Relaxed structures: amorphous As5S85Se10

A learned potential made each cell by melting and quenching, and DFT then relaxed it at 0 K.

A cell of the glass, with its volume free (As4S83Se10), relaxed in r2SCAN+rVV10:
97
Lattice="14.0672 0 0 0 14.0672 0 0 0 14.0672" pbc="T T T"
Se 2.309 3.176 0.124
S 7.238 10.203 0.299
S 2.117 11.152 0.381
S 12.015 0.823 0.795
Se 8.598 11.897 0.937
S 1.437 12.993 1.037
S 5.954 0.06 1.103
S 7.557 2.7 1.271
S 12.95 4.003 1.384
S 4.839 4.866 1.54
S 13.786 8.421 1.686
S 13.366 1.998 1.76
S 3.698 3.211 1.888
S 6.542 9.148 1.861
S 12.484 9.987 1.852
S 10.442 0.463 2.042
Se 10.441 9.146 1.974
S 3.637 6.436 2.123
S 9.108 3.568 2.202
S 6.826 1.176 2.555
S 4.894 10.02 2.794
S 8.349 5.275 3.102
S 11.06 12.921 3.238
S 0.922 8.261 3.324
S 3.345 0.489 3.562
S 4.146 6.977 4.033
S 9.611 9.574 3.974
S 12.86 13.395 4.01
S 0.434 6.552 4.368
S 2.482 12.985 4.588
S 5.605 10.264 4.7
S 8.069 4.717 5.046
S 5.926 12.268 4.998
S 3.48 1.776 5.113
S 6.327 3.623 5.142
S 9.583 7.91 5.137
S 14.017 2.251 5.213
S 3.449 5.431 5.242
Se 8.99 1.066 5.348
S 10.881 2.091 5.325
As 12.564 0.646 5.917
As 4.048 12.681 6.2
S 5.074 4.802 6.29
S 0.015 7.089 6.306
S 4.765 0.789 6.395
S 10.852 8.208 6.74
S 12.146 6.618 6.804
S 10.588 12.102 6.752
S 0.896 2.745 6.966
S 0.912 11.381 7.177
S 7.939 10.073 7.31
S 13.258 10.35 7.332
S 8.729 11.981 7.545
S 8.443 1.062 7.592
S 13.609 3.822 8.073
S 8.975 5.823 8.122
S 11.947 11.664 8.271
S 7.845 4.163 8.385
S 9.268 2.594 8.521
S 1.927 10.952 9.013
S 7.576 9.3 9.179
S 12.719 2.513 9.378
S 6.07 13.178 9.398
S 2.416 7.254 9.513
Se 2.665 5.061 9.576
S 4.862 4.775 9.658
S 5.659 9.854 9.667
S 5.357 0.849 10.059
As 8.928 6.34 10.361
S 10.744 7.788 10.395
S 0.518 11.296 10.397
S 9.263 13.727 10.605
S 13.551 9.488 10.671
S 0.01 2.254 10.902
S 10.09 4.514 11.11
As 6.105 11.57 11.12
Se 9.684 10.883 11.157
Se 6.918 1.85 11.413
S 2.851 7.938 11.413
S 5.478 4.913 11.594
Se 3.881 11.992 11.792
Se 0.159 4.224 11.889
S 10.724 13.84 11.89
S 10.243 8.901 12.019
S 11.421 11.92 12.121
S 6.619 7.939 12.306
S 5.381 3.027 12.429
S 1.287 7.417 12.589
S 13.946 8.988 12.58
S 9.038 4.263 12.855
S 2.713 1.278 13.096
S 1.099 0.056 13.412
Se 12.353 4.268 13.365
S 9.077 6.095 13.814
S 7.098 6.776 13.81
S 4.065 11.317 13.967
S 7.488 13.482 13.959

A cell of the glass, with its volume free (As6S86Se10), relaxed in r2SCAN+rVV10:
102
Lattice="14.1114 0 0 0 14.1114 0 0 0 14.1114" pbc="T T T"
S 5.398 3.203 0.09
S 3.889 10.533 0.114
Se 6.06 13.216 0.312
S 2.128 3.354 0.542
S 10.432 4.206 0.491
S 13.228 1.443 0.559
S 1.151 12.316 0.627
S 7.105 9.595 0.751
S 13.601 5.069 0.898
S 11.723 5.794 0.863
S 8.335 1.318 1.539
S 3.804 2.739 1.455
S 12.735 8.959 1.526
S 2.295 13.647 1.739
S 6.393 0.654 1.845
S 11.238 12.704 2.094
Se 7.133 5.639 2.244
S 1.739 8.051 2.349
S 0.445 9.583 2.356
S 13.303 1.133 2.55
S 7.411 10.246 2.645
S 13.767 4.469 2.923
S 13.051 13.202 2.903
S 11.413 9.026 3.056
S 9.319 1.02 3.293
S 4.52 11.826 3.337
S 1.516 5.055 3.462
S 6.273 7.253 3.452
S 9.779 13.122 3.464
S 2.722 12.903 3.574
S 10.078 4.649 3.747
S 7.832 8.551 3.76
S 8.08 4.408 3.854
S 1.559 6.989 4.142
S 4.187 9.989 4.066
S 12.041 7.358 4.213
S 4.713 3.635 4.893
S 10.504 6.339 4.981
S 5.697 1.934 5.399
S 11.758 1.349 5.914
S 4.383 0.479 6.085
S 13.34 11.183 6.063
Se 5.115 10.286 6.151
Se 13.123 4.612 6.344
S 0.152 13.012 6.391
S 4.817 4.905 6.559
S 0.725 3.265 6.824
As 11.087 3.349 6.756
Se 7.533 7.641 6.811
S 5.315 8.243 6.795
S 2.965 5.656 6.905
S 9.059 0.05 7.026
S 11.504 11.141 6.956
S 1.889 12.606 7.375
S 11.668 7.944 7.659
As 11.178 0.413 7.916
S 8.284 10.999 7.89
S 4.847 0.147 8.06
S 1.877 4.368 8.091
S 8.014 12.986 8.326
S 7.898 4.621 8.408
S 7.735 6.634 8.747
S 11.171 2.491 8.861
S 2.979 9.196 8.878
As 11.737 9.898 8.867
S 11.143 6.499 9.004
S 4.101 10.903 9.018
S 3.429 1.03 9.235
As 6.067 3.461 9.266
Se 0.871 9.682 9.332
S 0.053 0.696 9.368
Se 9.448 10.152 9.582
As 1.884 13.428 9.555
S 12.778 5.558 9.81
S 5.03 5.32 10.082
S 0.803 2.398 10.279
S 4.689 11.225 10.982
Se 6.626 0.383 11.18
Se 7.346 2.61 11.168
S 11.627 0.509 11.324
S 6.51 10.495 11.267
S 12.433 12.569 11.277
S 0.675 9.223 11.493
Se 3.682 4.49 11.591
S 13.078 6.345 11.701
S 0.822 7.195 11.722
S 6.199 8.366 11.816
S 4.23 8.195 11.932
S 9.63 7.313 11.954
S -0.001 2.771 12.103
S 8.644 5.547 12.235
S 9.406 12.658 12.22
S 10.144 4.163 12.586
S 11.219 11.687 12.618
S 5.079 0.11 12.732
S 10.251 0.361 12.76
S 2.474 11.709 13.304
S 4.867 4.97 13.447
As 1.19 1.527 13.605
S 9.971 8.152 13.811
S 8.875 9.868 13.844
S 3.595 8.54 13.886

A cell of the glass, with its volume free (As4S83Se10), relaxed in r2SCAN+rVV10:
97
Lattice="13.935 0 0 0 13.935 0 0 0 13.935" pbc="T T T"
S 3.332 0.123 0.108
As 5.798 2.942 0.058
S 1.807 1.456 0.305
S 11.758 3.45 0.642
S 13.756 3.933 0.777
S 4.014 5.828 0.847
S 2.649 9.201 0.839
S 0.177 0.417 1.068
S 8.287 0.793 1.298
S 13.513 7.178 1.262
S 10.504 12.161 1.266
S 4.265 3.932 1.51
As 0.76 10.257 1.57
S 7.297 2.513 1.732
S 5.473 7.08 1.731
S 9.459 10.183 1.736
S 4.291 13.882 1.93
S 10.989 3.827 2.488
S 10.485 5.864 2.485
S 8.491 6.012 2.526
S 11.986 12.235 2.517
S 3.978 11.961 2.589
S 10.762 9.131 2.713
S 13.541 1.399 2.762
Se 1.228 7.099 2.819
Se 7.763 13.448 3.099
S 4.728 8.15 3.238
Se 1.876 11.748 3.207
As 1.346 1.164 4.19
S 8.215 0.979 4.627
S 6.088 5.378 4.607
S 8.095 5.747 4.617
Se 11.194 12.933 4.569
S 6.418 2.072 4.739
S 1.196 3.381 4.74
S 0.101 7.269 4.695
S 10.289 9.121 4.882
S 5.069 7.04 5.077
S 8.33 9.145 5.051
S 0.075 9.227 5.284
S 13.16 12.667 5.533
S 11.654 5.263 5.63
S 7.818 11.176 5.64
S 2.976 3.706 5.685
S 0.009 0.565 5.982
S 5.864 10.88 6.011
As 2.136 9.356 6.29
S 11.055 3.559 6.475
S 6.247 2.519 6.705
S 1.859 11.527 7.05
S 3.388 0.956 7.31
S 12.135 6.399 7.309
Se 10.885 0.413 7.594
S 2.801 2.888 7.575
S 5.457 0.939 7.708
S 13.64 5.021 7.777
S 5.586 10.121 7.931
S 1.419 8.005 7.955
S 12.534 3.392 8.109
S 9.097 6.503 8.165
S 7.038 6.447 8.272
S 9.608 8.538 8.255
S 8.908 0.374 8.475
S 3.035 6.871 8.565
S 1.121 11.622 8.951
Se 4.825 11.827 9.105
Se 12.843 11.719 9.2
S 12.295 13.881 9.262
S 9.035 2.267 9.465
S 5.968 3.678 9.686
Se 12.694 8.663 9.816
S 10.435 9.082 10.001
S 6.466 5.642 10.073
S 6.48 12.778 10.254
S 1.239 1.172 10.418
S 7.376 2.454 10.59
S 3.123 7.088 10.585
S 1.195 4.298 10.715
S 3.243 1.941 10.858
S 4.284 8.728 10.974
S 0.099 2.617 11.232
S 2.94 10.166 11.632
S 9.608 4.552 11.695
Se 7.827 8.369 11.764
S 2.818 3.631 11.852
S 13.098 8.448 11.955
S 10.654 6.37 12.082
S 6.103 12.6 12.26
Se 12.461 10.275 13.054
S 9.467 7.501 13.165
S 7.521 11.447 13.195
S 6.816 9.513 13.302
S 6.835 4.903 13.428
S 8.778 4.107 13.458
S 3.533 10.552 13.536
S 0.314 11.439 13.594
S 0.125 5.763 13.852

A cell of the glass, with its volume free (As6S86Se10), relaxed in r2SCAN+rVV10:
102
Lattice="14.2142 0 0 0 14.2142 0 0 0 14.2142" pbc="T T T"
S 7.403 2.99 0.088
S 1.812 3.472 0.432
S 6.995 7.238 0.542
S 6.196 10.307 0.5
S 7.858 9.087 0.713
S 1.44 1.451 0.789
S 12.211 3.612 1.069
S 8.727 4.213 1.09
S 2.945 6.136 1.508
S 14.043 8.223 1.607
S 12.201 8.886 1.922
S 2.885 0.836 1.992
S 4.158 7.692 1.969
S 1.229 9.725 2.093
S 6.033 11.532 2.106
S 12.685 5.197 2.266
S 6.036 6.876 2.316
Se 8.819 13.424 2.681
S 13.129 0.027 2.768
S 9.908 11.502 2.808
S 2.009 5.664 3.338
S 10.976 5.678 3.291
S 6.059 1.454 3.476
S 0.542 2.834 3.613
S 5.12 10.416 3.609
S 10.023 0.759 3.754
S 1.939 9.072 3.904
S 13.886 12.707 3.894
S 13.079 1.649 4.006
Se 2.311 1.757 4.126
As 7.7 2.861 4.262
Se 6.062 13.745 4.538
S 3.497 5.126 4.563
S 8.07 9.247 4.557
S 9.615 10.573 4.623
S 11.055 4.453 4.966
S 12.356 12.066 5.124
S 6.419 10.324 5.183
S 8.956 1.353 5.389
S 1.048 10.087 5.424
Se 4.241 6.999 5.628
S 4.12 13.628 5.611
Se 6.624 4.08 6.043
S 13.51 9.151 5.977
S 13.824 5.837 6.105
S 11.746 5.556 6.496
S 5.101 2.62 6.707
S 12.857 12.591 7.022
S 14.092 7.543 7.143
Se 11.811 0.317 7.458
S 4.403 6.151 7.671
As 4.8 13.028 7.694
S 9.853 8.982 7.898
S 4.075 10.869 7.851
S 2.05 11.044 8.258
S 8.135 11.773 8.425
S 5.776 1.975 8.529
S 13.24 3.275 8.649
S 2.901 13.996 8.564
As 8.477 14.036 8.601
S 9.302 3.656 8.652
S 8.176 5.534 8.857
Se 3.695 7.638 9.128
S 10.72 7.642 9.143
As 10.039 10.891 9.178
S 10.645 14.171 9.279
S 0.341 2.073 9.723
S 2.129 12.481 9.692
S 12.226 4.487 9.927
S 1.594 7.304 9.893
S 4.449 2.577 9.971
S 9.161 6.675 10.154
S 10.405 3.506 10.299
S 13.254 10.767 10.332
S 4.806 4.553 10.456
S 7.59 0.469 10.603
S 13.601 0.541 10.608
S 4.342 10.13 11.081
S 6.131 9.215 11.285
S 9.31 10.055 11.277
S 1.063 4.627 11.705
S 6.381 4.79 11.695
S 7.517 10.818 11.678
S 1.547 6.655 11.813
S 14 9.833 11.831
S 4.257 13.36 12.131
As 8.802 13.714 12.222
S 13.206 1.44 12.513
S 2.552 3.665 12.73
S 12.429 8.391 12.823
S 3.285 10.038 12.844
S 1.098 12.779 13.045
S 9.918 1.28 13.126
S 5.437 0.426 13.242
S 11.774 0.402 13.447
Se 11.572 4.47 13.362
Se 5.678 4.229 13.774
Se 14.016 11.226 13.76
As 3.216 12.17 13.756
S 7.116 13.689 13.831
S 9.663 5.472 14.033
S 11.345 9.346 14.125

A cell of the glass, with its volume free (As4S84Se10), relaxed in r2SCAN+rVV10:
98
Lattice="13.9612 0 0 0 13.9612 0 0 0 13.9612" pbc="T T T"
S 0.897 11.958 0.144
S 10.153 7.007 0.301
S 6.853 10.529 0.303
S 0.465 2.775 0.425
S 10.313 9.028 0.357
Se 7.905 6.714 0.568
S 7.104 12.522 0.733
S 3.677 9.875 0.892
S 3.879 13.694 1.272
S 0.676 4.539 1.416
S 3.981 7.899 1.358
S 3.823 1.736 1.523
S 13.843 9.001 1.497
S 8.294 1.734 1.901
S 13.848 12.479 1.906
Se 5.663 12.945 2.349
Se 2.619 4.839 2.39
S 8.138 3.728 2.526
S 11.469 1.447 2.631
As 10.688 9.116 2.613
S 6.2 4.245 2.731
S 10.421 11.395 2.728
S 0.938 8.024 2.877
S 5.081 7.846 3.096
S 9.576 0.848 3.213
S 1.239 11.99 3.345
S 11.685 3.327 3.452
S 8.631 8.933 3.619
S 13.673 6.715 3.989
S 8.272 6.975 4.05
S 11.649 11.891 4.25
S 1.985 13.675 4.278
Se 2.332 4.251 4.664
S 3.768 7.772 4.681
S 5.698 4.173 4.763
S 4.088 2.927 4.911
S 6.987 11.626 4.978
S 12.649 3.192 5.21
As 10.108 6.267 5.233
S 3.37 9.731 5.175
S 0.684 0.077 5.833
S 9.251 3.132 5.909
S 13.62 7.512 5.878
S 12.072 8.839 5.946
S 10.329 11.629 5.926
S 5.858 0.562 6.008
S 7.467 13.264 6.12
S 6.504 10.046 6.191
Se 11.107 2.35 6.697
S 8.899 5.002 6.67
S 10.409 7.909 6.754
S 4.558 10.181 6.794
S 4.283 13.794 7.089
S 0.088 11.128 7.313
S 11.191 12.715 7.385
S 1.231 12.826 7.408
S 4.4 5.252 7.726
S 0.888 3.336 7.871
S 6.677 3.021 8.193
S 12.404 11.455 8.494
S 5.062 6.995 8.617
S 4.836 3.645 8.917
Se 1.281 5.285 8.964
S 12.097 6.269 8.963
S 4.378 0.256 9.107
S 0.985 1.926 9.331
S 7.536 9.511 9.43
S 7.826 11.536 9.361
S 13.058 1.084 9.538
S 8.194 3.191 9.54
S 3.523 7.887 9.572
S 4.685 12.426 10.066
S 11.651 2.435 10.173
Se 10.35 6.328 10.202
S 8.19 1.248 10.307
S 13.585 5.571 10.313
S 10.377 8.544 10.834
S 6.597 12.316 10.802
S 0.723 9.213 10.922
S 1.152 12.534 10.867
S 8.459 8.951 11.201
Se 6.761 5.604 11.363
S 1.966 10.754 11.455
S 10.655 13.219 11.546
Se 3.567 7.043 11.681
S 5.678 7.394 12.041
S 11.574 2.567 12.21
S 8.119 1.4 12.326
S 2.877 1.944 12.288
S 13.196 8.861 12.317
S 1.247 3.153 12.509
As 13.951 13.421 12.647
S 12.014 12.182 12.676
As 10.227 0.885 13.051
S 7.473 4.934 13.42
S 5.023 10.353 13.365
Se 4.503 2.69 13.578
S 13.809 7.632 13.794

A cell of the glass, with its volume free (As6S86Se10), relaxed in r2SCAN+rVV10:
102
Lattice="14.0564 0 0 0 14.0564 0 0 0 14.0564" pbc="T T T"
S 9.139 13.019 0.092
S 10.793 0.199 0.256
S 5.025 1.49 0.369
S 0.554 1.12 0.525
S 8.351 7.992 0.66
S 2.191 11.9 0.652
S 9.354 6.218 0.884
S 9.586 9.525 1.201
S 5.86 10.627 1.321
S 0.799 5.657 1.482
S 13.044 11.93 1.633
S 2.02 2.062 1.703
S 0.761 10.888 1.709
S 3.674 0.903 1.839
S 12.888 6.141 1.839
S 12.84 8.168 2.072
S 3.302 8.569 2.136
S 5.353 8.932 2.326
S 8.588 2.094 2.449
S 6.037 12.285 2.531
S 13.289 13.475 2.981
As 8.112 11.906 3.436
S 7.376 3.413 3.506
S 9.534 0.904 3.812
S 13.827 3.588 4.023
S 2.653 8.342 4.049
S 13.096 8.577 4.097
S 8.34 8.696 4.312
S 3.106 6.386 4.547
S 8.624 4.543 4.633
S 8.109 13.8 4.725
S 5.137 6.305 4.798
S 11.473 9.573 4.803
S 13.262 12.59 4.827
S 0.423 1.954 5.047
S 2.479 2.036 5.105
S 7.473 10.404 5.062
S 13.455 5.113 5.367
S 2.191 12.025 5.368
S 9.964 8.305 5.487
S 5.258 13.194 5.495
S 4.169 11.511 5.685
S 11.415 12.831 5.697
S 11.734 4.522 6.261
S 8.578 3.623 6.517
S 5.625 7.12 6.641
S 11.531 0.462 6.847
S 5.125 2.061 6.916
S 1.387 11.741 7.226
As 2.877 2.235 7.333
S 2.619 4.512 7.342
S 0.755 9.791 7.273
S 5.37 0.094 7.379
Se 2.624 8.613 7.447
S 12.497 3.514 7.929
Se 8.205 5.291 7.892
S 8.798 12.127 7.935
S 6.008 5.599 7.951
S 13.294 7.227 8.073
S 11.526 8.099 8.494
As 11.886 10.411 8.469
Se 0.496 0.22 8.849
Se 12.245 13.812 8.843
S 9.039 13.893 8.937
S 9.668 10.629 9.043
S 5.892 10.854 9.044
S 6.648 9.033 9.243
S 2.926 5.064 9.293
S 11.59 4.343 9.551
S 3.234 8.906 9.574
S 3.919 10.761 9.845
S 0.61 2.214 9.854
As 6.753 1.886 10.048
S 10.172 2.924 10.085
Se 0.321 7.239 10.08
S 1.077 5.204 10.213
S 4.528 1.444 10.508
S 7.712 13.967 10.547
S 9.145 7.83 10.804
Se 12.71 10.114 10.764
Se 11.165 1.472 11.367
S 6.073 4.634 11.422
As 7.157 8.656 11.511
S 1.233 12.369 11.519
S 1.551 2.161 11.633
S 4.374 13.778 11.582
S 9.318 5.974 11.668
S 13.283 12.048 11.712
S 7.172 3.016 12.019
Se 7.443 10.906 12.318
S 4.257 4.597 12.395
As 9.724 11.71 12.351
S 2.242 11.118 12.82
Se 3.819 7.893 12.903
S 0.104 2.44 13.137
S 1.464 7.775 13.089
S 10.58 6.074 13.263
S 5.533 13.94 13.292
S 10.448 2 13.475
S 1.024 5.868 13.485
Se 10.863 9.887 13.491
S 4.403 6.051 13.858
